Relaxed point defects in PbBiAsO5 (P-1)

Each is one defect in a periodic cell, named by the atoms that it adds and removes. Nearby atoms may have rearranged, and its site needn't be the most stable one. Unless it was free, the lattice is the bulk crystal's, which may come from another functional.

One interstitial Pb atom (As8Bi8O40Pb9, charge +2), loosely relaxed in r2SCAN:
65
Lattice="7.3548 -6.9696 -0.0037 8.3864 2.4663 -6.2145 8.1282 4.4925 6.2185" pbc="T T T"
O 15.023 -2.259 -4.916
O 10.329 0.297 -4.412
Pb 8.485 2.461 -4.246
O 7.673 -0.03 -3.969
As 9.167 -0.859 -3.946
O 12.172 -3.074 -3.798
As 15.233 -1.035 -3.747
O 10.967 3.934 -3.718
O 13.773 -0.178 -3.587
O 9.687 -1.41 -2.427
Pb 5.961 0.104 -2.405
O 6.698 2.374 -2.376
As 12.619 -3.671 -2.274
O 15.797 -1.677 -2.298
As 11.19 3.363 -2.14
Pb 12.029 0.009 -1.954
Pb 17.932 -0.014 -1.956
O 12.697 2.555 -1.976
O 15.917 2.235 -1.919
O 11.395 -4.787 -1.843
O 9.958 2.239 -1.812
O 7.155 -2.42 -1.453
O 12.778 -2.348 -1.219
O 18.582 -2.284 -1.068
Bi 9.181 -1.768 -0.273
Bi 2.678 -1.701 -0.322
O 13.675 0.024 -0.253
O 19.642 0.048 -0.316
O 1.556 0.101 -0.339
Bi 13.428 5.232 -0.274
Bi 14.875 -1.728 -0.157
O 7.717 -0.185 -0.189
Bi 10.387 -5.22 0.209
O 16.289 -0.029 0.209
Bi 9.04 1.665 0.239
Bi 15.053 1.707 0.235
O 22.216 -0.103 0.272
O 4.14 -0.012 0.326
O 10.35 -0.013 0.255
Bi 21.051 1.676 0.293
Pb 5.893 -1.6 0.353
O 12.55 -4.443 0.956
O 11.146 2.352 1.081
O 17.183 2.308 1.215
O 7.908 -2.343 1.781
O 12.539 4.703 1.81
O 13.773 -2.064 1.907
Pb 17.976 0.005 1.945
As 12.536 -3.21 2.125
O 17.126 -2.436 2.133
Pb 11.961 0.114 2.087
O 11.077 -2.372 2.199
As 11.209 3.652 2.176
O 14.345 1.328 2.347
O 8.402 1.544 2.484
Pb 5.878 0.654 2.579
O 5.534 2.863 3.571
O 16.32 -0.223 3.731
O 11.597 3.046 3.711
As 14.918 0.714 3.819
O 10.296 0.059 4.041
As 8.817 0.858 3.988
Pb 15.439 -2.518 4.111
O 13.675 -0.261 4.44
O 8.743 2.128 5.128

One interstitial Pb atom (As8Bi8O40Pb9, charge +1, atomic moments summing to 0.6 μB), loosely relaxed in r2SCAN:
65
Lattice="7.3548 -6.9696 -0.0037 8.3864 2.4663 -6.2145 8.1282 4.4925 6.2185" pbc="T T T"
O 15.026 -2.312 -4.882
O 10.382 0.248 -4.411
Pb 8.483 2.428 -4.282
As 9.206 -0.895 -3.957
O 7.707 -0.076 -3.952
O 12.192 -3.092 -3.792
O 18.239 -2.997 -3.746
As 15.281 -1.081 -3.727
O 13.81 -0.246 -3.523
O 9.7 -1.504 -2.453
As 12.629 -3.682 -2.263
O 15.819 -1.714 -2.263
Pb 6.072 0.066 -2.296
O 6.716 2.376 -2.342
As 11.193 3.36 -2.196
O 12.684 2.526 -2.097
Pb 17.935 -0.023 -1.96
Pb 12.027 0.005 -1.94
O 15.972 2.109 -1.921
O 9.974 2.219 -1.856
O 11.394 -4.778 -1.823
O 7.089 -2.408 -1.354
O 12.786 -2.354 -1.212
O 18.597 -2.313 -1.094
Bi 2.621 -1.679 -0.385
O 7.807 -0.034 -0.402
Bi 9.12 -1.712 -0.283
O 13.68 0.039 -0.25
O 19.631 0.045 -0.285
O 1.456 0.16 -0.335
Bi 13.43 5.237 -0.28
Bi 14.863 -1.732 -0.139
Bi 10.309 -5.182 0.196
O 22.23 -0.106 0.234
O 16.284 -0.047 0.245
Bi 9.083 1.711 0.189
Bi 15.079 1.703 0.239
O 4.014 -0.003 0.311
O 10.381 0.016 0.258
Bi 21.057 1.685 0.292
Pb 5.666 -1.637 0.5
O 12.493 -4.428 1
O 11.236 2.387 1.043
O 17.222 2.298 1.172
O 7.996 -2.438 1.819
O 12.549 4.762 1.816
O 13.715 -2.017 1.876
Pb 17.995 -0.007 1.962
As 12.478 -3.158 2.136
O 17.147 -2.442 2.116
Pb 11.949 0.167 2.095
O 11.02 -2.314 2.156
As 11.251 3.676 2.154
O 14.375 1.365 2.385
Pb 5.974 0.679 2.511
O 8.459 1.434 2.454
O 12.833 -3.952 3.617
O 11.608 3.032 3.679
O 16.344 -0.169 3.772
As 14.926 0.745 3.865
As 8.809 0.811 4.001
Pb 15.386 -2.487 4.117
O 10.322 0.079 4.115
O 13.721 -0.308 4.443
O 8.616 2.099 5.101

One interstitial As atom (As9Bi8O40Pb8, charge +5), loosely relaxed in r2SCAN:
65
Lattice="7.3548 -6.9696 -0.0037 8.3864 2.4663 -6.2145 8.1282 4.4925 6.2185" pbc="T T T"
O 14.477 -2.079 -4.813
O 10.334 0.492 -4.395
O 12.102 -3.267 -3.893
As 14.767 -0.797 -3.762
As 9.287 -0.733 -3.838
Pb 8.366 2.413 -3.7
O 11.007 3.763 -3.722
O 7.82 0.084 -3.555
O 13.275 0.012 -3.481
O 15.518 -1.432 -2.379
As 12.538 -3.618 -2.3
O 10.058 -1.178 -2.332
As 11.219 3.172 -2.174
O 14.01 -4.458 -2.113
Pb 17.874 -0.139 -2.057
Pb 5.955 0.002 -1.898
O 16.057 1.94 -1.887
O 12.488 2.064 -1.93
O 11.3 -4.667 -1.796
O 9.767 2.325 -1.82
O 7.245 -2.177 -1.653
Pb 11.965 -0.083 -1.686
O 12.67 -2.205 -1.319
O 11.411 4.463 -1.067
O 1.48 0.072 -0.629
O 22.577 0.498 -0.359
Bi 2.799 -1.689 -0.313
O 13.626 0.057 -0.278
Bi 13.369 5.155 -0.331
As 7.632 -5.62 -0.187
Bi 8.922 -1.684 -0.198
Bi 14.858 -1.704 -0.212
O 19.647 -0.039 -0.234
O 7.735 0.051 -0.084
O 10.496 0.016 0.009
O 4.279 -0.106 0.228
O 16.307 -0.063 0.169
Bi 15.179 1.727 0.244
Bi 20.783 1.829 0.171
Bi 10.686 -5.191 0.316
Bi 9.153 1.745 0.332
O 12.7 -4.54 0.965
O 11.318 2.255 1.152
O 17.214 2.368 1.427
O 7.403 -2.109 1.723
O 12.489 4.785 1.749
O 13.708 -2.108 1.896
Pb 18.012 -0.092 1.941
O 10.965 -2.594 1.987
Pb 6.072 -0.007 2.007
O 9.773 4.386 1.953
As 12.494 -3.292 2.135
Pb 12.037 0.06 2.128
As 11.29 3.635 2.159
O 14.49 0.96 2.279
O 8.533 1.339 2.53
O 5.486 2.936 3.635
Pb 8.058 3.807 3.602
O 11.621 3.152 3.741
As 14.712 0.889 3.938
As 8.897 0.632 4.048
O 10.373 -0.19 4.092
O 15.819 -0.419 4.27
O 13.188 0.581 4.574
O 8.804 1.911 5.163

One interstitial As atom (As9Bi8O40Pb8, charge +3), loosely relaxed in r2SCAN:
65
Lattice="7.3548 -6.9696 -0.0037 8.3864 2.4663 -6.2145 8.1282 4.4925 6.2185" pbc="T T T"
O 14.657 -2.022 -4.85
O 10.273 0.374 -4.352
As 9.154 -0.861 -3.907
O 12.324 -3.393 -3.836
As 15.011 -0.737 -3.807
O 7.689 0.01 -3.759
O 13.589 0.172 -3.682
Pb 8.494 2.317 -3.695
O 10.935 3.923 -3.691
O 9.631 -1.521 -2.418
O 15.604 -1.422 -2.368
As 12.723 -3.73 -2.226
As 11.311 3.294 -2.172
Pb 17.881 -0.059 -2.12
O 6.831 2.365 -2.055
O 12.771 2.459 -2.066
Pb 5.939 -0.107 -1.943
Pb 11.964 -0.028 -1.874
O 15.99 2.009 -1.943
O 11.486 -4.809 -1.761
O 9.981 2.258 -1.812
O 12.813 -2.325 -1.276
O 6.773 -2.367 -1.188
O 11.365 4.581 -1.031
O 1.507 0.091 -0.544
Bi 2.749 -1.707 -0.289
O 13.718 0.044 -0.263
Bi 13.338 5.157 -0.283
Bi 8.875 -1.744 -0.226
Bi 14.913 -1.709 -0.223
O 7.616 -0.01 -0.247
O 22.636 0.51 -0.243
As 7.661 -5.568 -0.147
O 19.697 0.028 -0.146
O 16.368 -0.031 0.178
Bi 15.126 1.702 0.197
Bi 10.679 -5.151 0.31
O 4.194 -0.107 0.318
O 10.195 -0.05 0.3
Bi 8.981 1.687 0.276
Bi 20.861 1.843 0.266
O 5.328 2.413 1.047
O 11.174 2.296 1.101
O 17.248 2.361 1.182
O 12.449 4.738 1.764
O 7.866 -2.175 1.864
O 13.796 -2.141 1.883
Pb 18.002 0.01 1.927
O 11.041 -2.508 1.998
O 17.087 -2.469 1.975
Pb 11.92 0.064 1.976
Pb 5.955 -0.015 2.085
As 11.196 3.64 2.143
As 12.538 -3.261 2.162
O 14.544 1.274 2.39
O 8.41 1.525 2.531
Pb 8.047 3.881 3.619
O 12.85 -3.933 3.692
O 11.466 3.093 3.722
O 10.288 -0.115 3.904
As 8.82 0.708 3.985
As 14.555 0.838 3.994
O 15.767 -0.405 4.275
O 13.061 0.176 4.391
O 8.78 1.937 5.159

One interstitial As atom (As9Bi8O40Pb8, charge +2, atomic moments summing to 0.7 μB), loosely relaxed in r2SCAN:
65
Lattice="7.3548 -6.9696 -0.0037 8.3864 2.4663 -6.2145 8.1282 4.4925 6.2185" pbc="T T T"
O 14.569 -2.03 -4.86
O 10.261 0.358 -4.346
As 9.114 -0.854 -3.913
O 12.16 -3.244 -3.803
As 14.951 -0.757 -3.818
O 7.672 0.053 -3.777
Pb 8.483 2.361 -3.758
O 10.961 3.901 -3.67
O 13.564 0.196 -3.649
O 9.572 -1.518 -2.42
O 15.543 -1.455 -2.383
As 12.653 -3.691 -2.253
O 6.777 2.423 -2.16
Pb 17.854 -0.096 -2.096
As 11.315 3.267 -2.149
O 12.765 2.422 -2.033
Pb 5.922 -0.079 -1.941
Pb 11.919 -0.048 -1.884
O 16.047 1.987 -1.913
O 11.471 -4.827 -1.775
O 9.968 2.245 -1.807
O 6.757 -2.347 -1.223
O 12.75 -2.336 -1.229
O 11.354 4.554 -1.009
O 1.652 0.251 -0.599
As 7.755 -5.485 -0.257
O 13.658 0.03 -0.259
Bi 2.873 -1.827 -0.223
Bi 8.842 -1.749 -0.224
Bi 14.856 -1.715 -0.22
O 7.61 0.002 -0.226
Bi 13.274 5.283 -0.237
O 19.444 0.033 -0.11
O 16.296 -0.044 0.184
Bi 15.071 1.697 0.172
Bi 20.776 1.948 0.239
Bi 10.716 -5.203 0.315
O 4.322 -0.126 0.342
O 10.194 -0.067 0.293
Bi 9.006 1.682 0.297
O 11.19 2.283 1.091
O 5.408 2.411 1.082
O 17.171 2.365 1.183
O 7.801 -2.192 1.842
O 12.51 4.684 1.803
O 13.823 -2.125 1.914
Pb 17.938 0.012 1.923
O 11.075 -2.506 2.003
Pb 11.929 0.037 1.974
O 9.794 4.472 2.039
Pb 6.001 -0.01 2.098
As 12.57 -3.259 2.179
As 11.246 3.595 2.178
O 14.481 1.352 2.354
O 8.479 1.47 2.546
O 12.844 -3.899 3.732
O 11.569 2.986 3.723
Pb 8.084 3.869 3.708
O 10.335 -0.182 3.932
As 14.563 0.862 3.944
As 8.886 0.673 4.005
O 15.826 -0.333 4.133
O 13.102 0.141 4.349
O 8.887 1.911 5.17
O 14.491 -2.012 5.865

O in place of one Bi atom (As8Bi7O41Pb8, charge +1, atomic moments summing to 1.8 μB), loosely relaxed in r2SCAN:
64
Lattice="7.3548 -6.9696 -0.0037 8.3864 2.4663 -6.2145 8.1282 4.4925 6.2185" pbc="T T T"
O 14.924 -2.128 -5.225
O 10.375 0.242 -4.366
Pb 8.3 2.678 -4.155
O 7.595 -0.175 -4.101
As 15.05 -0.895 -4.033
As 9.147 -0.847 -3.962
O 13.559 -0.077 -3.931
O 12.068 -3.122 -3.832
O 10.828 3.702 -3.818
O 15.64 -1.653 -2.658
O 9.581 -1.448 -2.444
O 14.015 -4.46 -2.309
As 12.541 -3.622 -2.253
As 11.271 3.189 -2.259
O 12.786 2.433 -2.213
Pb 11.923 -0.191 -2.119
Pb 17.708 -0.256 -2.044
Pb 6.019 0.047 -1.962
O 11.333 -4.834 -1.93
O 10.088 2.046 -1.791
O 16.122 2.15 -1.687
O 6.783 -2.31 -1.283
O 18.624 -2.416 -1.23
O 12.407 -2.345 -1.184
Bi 2.961 -1.693 -0.254
O 1.748 0.046 -0.345
O 19.471 0.001 -0.262
O 7.803 0.083 -0.332
O 13.79 0.242 -0.251
Bi 13.362 5.276 -0.29
Bi 8.853 -1.758 -0.237
O 14.802 -0.64 -0.109
Bi 10.482 -5.256 0.238
O 4.381 -0.013 0.234
O 15.944 0.04 0.228
O 22.13 -0.032 0.233
Bi 20.89 1.69 0.206
Bi 9.168 1.722 0.299
O 10.326 -0.111 0.421
Bi 15.139 2.229 0.407
O 17.196 2.282 1.179
O 5.216 2.385 1.174
O 11.311 2.241 1.287
O 7.782 -2.123 1.747
O 13.524 -1.954 1.945
O 12.44 4.794 1.858
Pb 11.917 -0.174 2.096
Pb 5.969 0.022 2.079
Pb 18.067 -0.161 2.172
As 12.512 -3.29 2.275
O 10.958 -2.578 2.313
O 14.332 1.369 2.326
O 8.37 1.321 2.443
As 11.355 3.568 2.358
O 9.853 4.347 2.451
O 5.644 3.016 3.77
O 16.164 -0.083 3.95
O 10.41 -0.028 3.896
As 14.741 0.839 3.898
O 11.92 3.005 3.855
As 8.913 0.788 3.953
Pb 15.509 -2.523 4.211
O 13.393 -0.139 4.299
O 8.999 2.115 5.017

O in place of one Bi atom (As8Bi7O41Pb8, charge -1), loosely relaxed in r2SCAN:
64
Lattice="7.3548 -6.9696 -0.0037 8.3864 2.4663 -6.2145 8.1282 4.4925 6.2185" pbc="T T T"
O 14.964 -2.095 -5.145
O 10.367 0.311 -4.403
Pb 8.313 2.649 -4.081
As 15.035 -0.839 -3.977
As 9.072 -0.717 -3.977
O 7.635 0.18 -3.981
O 13.53 -0.04 -3.907
O 12.193 -3.142 -3.807
O 10.943 3.837 -3.805
O 15.564 -1.497 -2.532
O 9.499 -1.271 -2.424
As 11.305 3.223 -2.263
O 14.061 -4.426 -2.194
As 12.508 -3.733 -2.233
O 12.794 2.426 -2.185
Pb 5.999 -0.012 -2.017
O 11.463 -5.078 -1.927
Pb 11.891 -0.267 -1.935
Pb 17.668 -0.243 -1.871
O 10.063 2.119 -1.86
O 15.91 2.263 -1.833
O 12.052 -2.525 -1.161
O 11.331 4.555 -1.184
O 6.741 -2.351 -1.145
Bi 2.91 -1.733 -0.263
O 1.74 0.043 -0.35
O 19.583 -0.013 -0.267
O 7.664 0.097 -0.288
Bi 13.459 5.25 -0.321
Bi 8.846 -1.672 -0.213
O 13.583 -0.373 0.091
O 16.529 0.005 0.131
Bi 10.511 -5.284 0.164
Bi 20.991 1.677 0.228
Bi 9.036 1.784 0.213
O 14.173 -1.646 0.297
O 4.331 -0.084 0.261
O 22.212 -0.053 0.283
O 10.247 0.014 0.302
Bi 15.13 1.496 0.268
O 5.301 2.386 1.055
O 11.178 2.375 1.143
O 17.084 2.442 1.191
O 13.971 -2.068 1.732
O 12.559 4.752 1.745
O 7.75 -2.057 1.775
O 11.164 -2.352 1.943
Pb 17.939 -0.012 1.951
As 12.595 -3.224 2.053
Pb 5.981 -0.049 2.059
Pb 11.81 0.101 2.126
As 11.335 3.668 2.24
O 8.426 1.433 2.422
O 9.892 4.544 2.365
O 14.486 1.423 2.46
O 13.032 -3.65 3.63
O 11.801 3.003 3.734
O 10.262 -0.015 4.025
O 16.32 -0.016 4.044
As 8.802 0.839 3.968
As 14.839 0.816 4.004
Pb 15.556 -2.472 4.194
O 13.604 -0.305 4.379
O 8.895 2.179 5.026

O in place of one Bi atom (As8Bi7O41Pb8, charge -3), loosely relaxed in r2SCAN:
64
Lattice="7.3548 -6.9696 -0.0037 8.3864 2.4663 -6.2145 8.1282 4.4925 6.2185" pbc="T T T"
O 15.067 -2.167 -5.219
O 10.238 0.497 -4.357
O 13.626 -0.113 -4.062
Pb 8.363 2.59 -4.089
As 15.126 -0.921 -4.033
As 9.099 -0.721 -3.961
O 7.58 0.036 -3.995
O 10.762 3.815 -3.804
O 12.363 -3.147 -3.709
O 15.597 -1.62 -2.591
O 12.737 2.379 -2.45
O 9.486 -1.292 -2.415
As 11.268 3.188 -2.305
As 12.629 -3.731 -2.117
Pb 12.075 -0.221 -2.058
O 6.782 2.444 -2.083
Pb 5.982 -0.038 -2.014
Pb 17.729 -0.254 -1.87
O 15.949 2.211 -1.888
O 11.513 -5.027 -1.844
O 10.064 2.089 -1.808
O 6.719 -2.386 -1.17
O 11.378 4.485 -1.196
O 12.277 -2.505 -1.035
O 13.986 0.009 -0.666
O 19.629 -0.068 -0.252
O 7.628 0.027 -0.285
O 1.712 0.065 -0.332
Bi 13.492 5.17 -0.279
Bi 2.838 -1.717 -0.228
Bi 8.87 -1.714 -0.227
O 12.826 0.769 -0.069
Bi 10.515 -5.275 0.226
O 16.64 0.029 0.179
Bi 15.222 1.563 0.206
O 4.298 -0.109 0.297
O 22.234 -0.121 0.3
Bi 21.037 1.624 0.269
Bi 9.019 1.734 0.268
O 10.136 -0.072 0.444
O 5.261 2.235 1.195
O 17.341 2.471 1.181
O 11.07 2.304 1.285
O 7.896 -2.179 1.785
O 12.502 4.691 1.799
O 13.881 -2.242 1.893
Pb 11.997 -0.115 1.967
Pb 6.01 -0.048 1.995
Pb 17.974 -0.002 1.979
O 11.134 -2.608 2.144
As 12.663 -3.346 2.213
As 11.263 3.637 2.307
O 17.2 -2.41 2.37
O 14.428 1.299 2.444
O 8.37 1.494 2.457
O 5.666 2.984 3.779
O 11.736 3.049 3.83
O 10.284 -0.002 4.001
O 16.323 -0.035 4.015
As 8.825 0.831 3.957
As 14.827 0.768 3.998
Pb 15.446 -2.505 4.092
O 13.638 -0.382 4.445
O 8.855 2.153 5.045

O in place of one Bi atom (As8Bi7O41Pb8, charge -5), loosely relaxed in r2SCAN:
64
Lattice="7.3548 -6.9696 -0.0037 8.3864 2.4663 -6.2145 8.1282 4.4925 6.2185" pbc="T T T"
O 14.851 -2.097 -4.926
O 13.456 0.182 -4.386
O 10.249 0.475 -4.37
Pb 8.316 2.706 -4.116
O 7.576 0.008 -3.962
O 10.808 3.638 -3.994
As 9.107 -0.727 -3.944
O 12.061 -3.064 -3.814
As 14.858 -0.696 -3.791
O 13.94 -4.492 -2.374
O 9.503 -1.307 -2.406
O 12.649 2.537 -2.441
As 12.449 -3.67 -2.261
As 11.084 3.314 -2.321
O 16.623 -2.855 -2.214
O 11.349 -4.964 -1.951
Pb 5.999 0.017 -2.039
Pb 17.693 -0.158 -1.871
Pb 11.972 0.028 -1.903
O 15.716 2.383 -1.876
O 10.316 1.862 -1.691
O 18.874 -2.33 -1.301
O 6.692 -2.334 -1.157
O 12.245 -2.483 -1.11
O 16.11 -3.007 -0.85
O 1.703 0.129 -0.418
O 7.677 0.126 -0.395
O 19.542 0.012 -0.274
Bi 13.456 5.259 -0.314
Bi 2.862 -1.642 -0.21
Bi 8.854 -1.633 -0.163
O 13.277 0.474 -0.1
O 16.309 0.168 0.11
Bi 10.444 -5.156 0.155
O 4.274 0.037 0.185
O 22.16 0.024 0.228
Bi 14.956 1.745 0.234
Bi 9.09 1.921 0.183
O 10.307 -0.069 0.261
Bi 20.984 1.773 0.272
O 11.221 2.441 1.127
O 12.521 -4.587 1.167
O 17.291 2.463 1.198
O 7.778 -2.116 1.804
O 13.672 -2.052 1.844
Pb 12.078 0 1.806
Pb 17.815 0.076 1.833
O 12.505 4.789 1.819
Pb 5.87 0.05 2.015
As 12.555 -3.242 2.234
O 10.989 -2.597 2.29
As 11.287 3.686 2.274
O 9.825 4.535 2.353
O 14.376 1.42 2.471
O 8.538 1.556 2.547
O 13.085 -3.878 3.746
O 11.703 3.006 3.775
O 16.283 0.018 3.975
As 14.8 0.84 4.002
Pb 15.472 -2.509 4.106
As 8.736 0.859 4.066
O 10.084 -0.137 4.251
O 13.623 -0.309 4.446
O 8.804 2.183 5.164

O in place of one Bi atom (As8Bi7O41Pb8, charge -2, atomic moments summing to 0.9 μB), loosely relaxed in r2SCAN:
64
Lattice="7.3548 -6.9696 -0.0037 8.3864 2.4663 -6.2145 8.1282 4.4925 6.2185" pbc="T T T"
O 15.03 -2.166 -5.201
O 10.319 0.437 -4.336
O 13.574 -0.112 -4.058
O 7.603 0.034 -4.054
Pb 8.349 2.612 -4.125
As 15.081 -0.91 -4.028
As 9.115 -0.717 -3.968
O 10.778 3.818 -3.784
O 12.308 -3.09 -3.709
O 15.563 -1.587 -2.577
O 9.475 -1.312 -2.424
O 12.73 2.37 -2.385
As 11.254 3.177 -2.281
Pb 11.933 -0.297 -2.208
As 12.63 -3.695 -2.133
O 6.779 2.474 -2.143
Pb 5.975 -0.017 -2.016
O 11.517 -4.987 -1.831
Pb 17.671 -0.303 -1.844
O 10.071 2.04 -1.814
O 16.088 2.137 -1.847
O 6.708 -2.38 -1.177
O 11.329 4.464 -1.158
O 12.325 -2.451 -1.053
O 13.989 0.171 -0.793
O 1.733 0.043 -0.319
O 7.616 0.038 -0.284
Bi 13.463 5.174 -0.27
Bi 2.891 -1.72 -0.242
Bi 8.825 -1.718 -0.218
O 19.588 -0.07 -0.224
O 12.914 0.74 -0.144
Bi 10.51 -5.277 0.231
O 16.587 0.012 0.23
O 4.33 -0.091 0.281
O 22.199 -0.105 0.305
Bi 20.99 1.632 0.26
Bi 9.018 1.729 0.26
Bi 15.382 1.688 0.307
O 10.136 -0.084 0.449
O 5.241 2.256 1.196
O 17.376 2.469 1.169
O 11.082 2.281 1.281
O 7.839 -2.158 1.782
O 12.477 4.702 1.804
O 13.932 -2.274 1.917
Pb 11.907 -0.185 2.04
Pb 17.981 -0.085 2.026
Pb 5.989 -0.017 2.016
As 12.685 -3.344 2.231
O 11.178 -2.541 2.181
As 11.274 3.607 2.312
O 14.494 1.327 2.427
O 9.846 4.517 2.409
O 8.35 1.467 2.451
O 5.641 2.954 3.787
O 11.783 3.029 3.825
O 10.373 0.028 3.899
As 8.881 0.821 3.928
As 14.809 0.769 3.993
Pb 15.45 -2.515 4.111
O 16.28 -0.08 4.057
O 13.559 -0.327 4.403
O 8.919 2.118 5.035

O in place of one Bi atom (As8Bi7O41Pb8, charge -4, atomic moments summing to 0.8 μB), loosely relaxed in r2SCAN:
64
Lattice="7.3548 -6.9696 -0.0037 8.3864 2.4663 -6.2145 8.1282 4.4925 6.2185" pbc="T T T"
O 14.851 -2.103 -4.946
O 13.448 0.159 -4.393
O 10.226 0.501 -4.375
Pb 8.285 2.657 -4.188
O 7.569 0.035 -3.957
As 9.099 -0.709 -3.931
O 10.751 3.724 -3.899
O 12.073 -3.088 -3.809
As 14.85 -0.718 -3.794
O 9.505 -1.26 -2.386
O 12.708 2.526 -2.438
O 13.951 -4.477 -2.326
As 11.17 3.287 -2.303
As 12.454 -3.66 -2.242
O 16.461 -2.746 -2.093
Pb 5.974 0.034 -2.03
O 11.349 -4.945 -1.908
Pb 17.756 -0.051 -1.914
Pb 11.99 -0.013 -1.941
O 15.76 2.353 -1.915
O 10.285 1.92 -1.721
O 11.476 4.61 -1.261
O 6.71 -2.324 -1.186
O 12.253 -2.441 -1.122
O 16 -2.763 -0.845
O 1.657 0.127 -0.363
O 19.556 0.021 -0.297
O 7.651 0.089 -0.328
Bi 13.446 5.257 -0.315
Bi 8.819 -1.679 -0.168
Bi 2.842 -1.634 -0.201
O 13.289 0.456 -0.127
O 16.347 0.174 0.077
Bi 10.436 -5.188 0.187
O 4.253 0.017 0.211
Bi 14.969 1.722 0.207
Bi 9.121 1.777 0.245
O 10.262 -0.073 0.307
O 22.163 0.015 0.253
Bi 20.991 1.781 0.279
O 5.167 2.359 1.163
O 11.195 2.401 1.161
O 17.278 2.474 1.217
O 7.767 -2.139 1.787
O 13.731 -2.102 1.846
Pb 12.155 -0.048 1.812
Pb 17.829 0.075 1.83
O 12.504 4.763 1.815
Pb 5.909 0.018 1.962
As 12.584 -3.27 2.228
O 11.037 -2.582 2.269
As 11.276 3.676 2.278
O 9.811 4.524 2.331
O 14.381 1.394 2.443
O 8.539 1.526 2.485
O 5.734 3.055 3.747
O 11.704 3.041 3.793
O 16.293 0.02 3.962
As 14.808 0.838 3.985
As 8.753 0.857 4.024
Pb 15.468 -2.49 4.081
O 10.12 -0.11 4.215
O 13.625 -0.3 4.441
O 8.809 2.193 5.095

O in place of one Pb atom (As8Bi8O41Pb7, charge +2), loosely relaxed in r2SCAN:
64
Lattice="7.3548 -6.9696 -0.0037 8.3864 2.4663 -6.2145 8.1282 4.4925 6.2185" pbc="T T T"
O 14.921 -1.926 -5.173
O 7.819 2.259 -5.079
O 9.931 0.378 -4.419
As 15.023 -0.754 -3.951
O 12.295 -3.48 -3.91
As 8.814 -0.76 -3.83
O 13.517 0.044 -3.834
O 11.672 3.135 -3.843
O 7.182 -0.244 -3.612
O 15.596 -1.36 -2.471
O 9.482 -1.341 -2.373
As 12.52 -3.83 -2.271
As 11.515 3.115 -2.158
Pb 11.918 -0.141 -1.974
Pb 17.964 0.1 -2.006
O 6.386 1.991 -1.97
O 11.032 -4.507 -1.788
O 16.046 2.284 -1.79
Pb 5.926 -0.131 -1.749
O 10.251 2.106 -1.701
O 13.013 2.532 -1.601
O 12.848 -2.397 -1.421
O 18.755 -2.281 -1.447
O 6.59 -2.266 -1.297
O 19.905 0.124 -0.447
O 1.783 0.196 -0.375
Bi 13.334 5.125 -0.395
Bi 14.893 -1.742 -0.329
O 13.594 -0.082 -0.275
O 7.566 -0.004 -0.323
Bi 8.787 -1.759 -0.233
Bi 2.677 -1.65 -0.106
O 4.529 0.035 -0.053
O 16.246 -0.042 0.176
O 22.494 0.015 0.157
Bi 9.049 1.698 0.226
Bi 14.941 1.687 0.192
Bi 10.59 -5.211 0.333
O 10.143 -0.12 0.329
Bi 20.991 1.925 0.308
O 5.405 2.421 1.086
O 16.922 2.402 1.31
O 11.063 2.334 1.394
O 12.218 4.94 1.618
O 14.032 -2.173 1.943
O 7.786 -2.011 1.85
Pb 11.933 -0.073 1.982
Pb 17.819 0.117 2.058
Pb 5.953 0.088 2.202
As 12.803 -3.323 2.268
O 11.285 -2.554 2.304
O 14.152 1.322 2.343
As 11.286 3.727 2.341
O 8.307 1.395 2.362
O 9.777 4.499 2.584
O 5.908 2.938 3.757
O 12.098 3.325 3.813
O 16.103 0.022 3.917
O 10.345 0.111 3.938
As 8.849 0.902 3.89
As 14.618 0.853 3.89
Pb 15.543 -2.361 4.213
O 13.435 -0.249 4.43
O 8.993 2.32 4.86

O in place of one Pb atom (As8Bi8O41Pb7, charge -2), loosely relaxed in r2SCAN:
64
Lattice="7.3548 -6.9696 -0.0037 8.3864 2.4663 -6.2145 8.1282 4.4925 6.2185" pbc="T T T"
O 15.056 -1.982 -5.154
O 13.883 -4.675 -5.026
O 10.367 0.257 -4.426
As 9.151 -0.837 -3.964
As 15.085 -0.741 -4.005
O 7.578 -0.241 -3.971
O 13.614 0.124 -4.032
O 18.274 -2.874 -3.622
O 12.175 -2.937 -3.539
O 9.635 -1.358 -2.413
O 15.416 -1.305 -2.437
O 12.792 2.489 -2.244
As 11.295 3.305 -2.181
Pb 6.158 0.105 -2.11
As 12.544 -3.62 -2.022
Pb 17.952 -0.098 -2.018
Pb 11.944 0.004 -2.033
O 13.991 -4.467 -1.875
O 10.179 2.072 -1.802
O 16.021 2.107 -1.846
O 11.225 -4.673 -1.718
O 6.879 -2.274 -1.268
O 12.579 -2.272 -0.961
O 11.327 4.519 -0.974
O 1.819 -0.017 -0.596
O 7.764 0.072 -0.364
Bi 2.946 -1.762 -0.26
Bi 14.764 -1.69 -0.262
O 22.384 0.019 -0.296
Bi 8.929 -1.702 -0.249
O 19.588 0.035 -0.173
O 13.653 0.109 -0.248
Bi 13.444 5.273 -0.195
Bi 9.143 1.717 0.211
Bi 10.29 -5.317 0.296
O 16.276 -0.081 0.31
O 10.328 -0.042 0.281
Bi 15.127 1.71 0.302
O 4.175 -0.066 0.492
Bi 21.113 1.696 0.479
O 12.481 -4.558 1.028
O 11.295 2.32 1.115
O 17.287 2.284 1.217
O 13.804 -2.19 1.839
O 7.949 -2.095 1.844
O 12.535 4.753 1.879
Pb 17.989 -0.004 2.016
Pb 12.002 0.023 2.065
Pb 5.91 0.114 2.058
As 12.551 -3.313 2.185
O 11.111 -2.41 2.211
As 11.341 3.595 2.242
O 9.862 4.434 2.227
O 14.411 1.321 2.414
O 8.502 1.438 2.452
O 5.512 2.919 3.679
O 11.745 2.902 3.731
O 10.314 -0.133 3.948
O 16.177 -0.147 4.009
As 8.866 0.749 3.96
As 14.778 0.821 4.002
Pb 15.61 -2.622 4.081
O 13.4 -0.031 4.491
O 8.94 2.027 5.081
